Relaxed crystal structures

Pr2Rh2Cu (C2/c), relaxed in r2SCAN:
{"group": "C2/c", "cell": {"a": 10.029, "b": 5.49, "c": 7.9, "beta": 105.93}, "sites": [["Pr", "8f", 0.1478, 0.1427, 0.1519], ["Rh", "8f", 0.1287, 0.3649, 0.5094], ["Cu", "4e", 0, 0.6493, 0.25]]}

Pr2Rh2Cu (Cmce), relaxed in r2SCAN:
{"group": "Cmce", "cell": {"a": 5.865, "b": 9.621, "c": 7.398}, "sites": [["Pr", "8f", 0, 0.3407, 0.0979], ["Rh", "8e", 0.25, 0.1012, 0.25], ["Cu", "4a", 0, 0, 0]]}

Pr2Rh2Cu (Cmce), relaxed in PBEsol:
{"group": "Cmce", "cell": {"a": 5.75, "b": 9.55, "c": 7.382}, "sites": [["Pr", "8f", 0, 0.3417, 0.0983], ["Rh", "8e", 0.25, 0.1017, 0.25], ["Cu", "4a", 0, 0, 0]]}

Rh (Pm-3m), relaxed in r2SCAN:
{"group": "Pm-3m", "cell": {"a": 2.512}, "sites": [["Rh", "1a", 0, 0, 0]]}
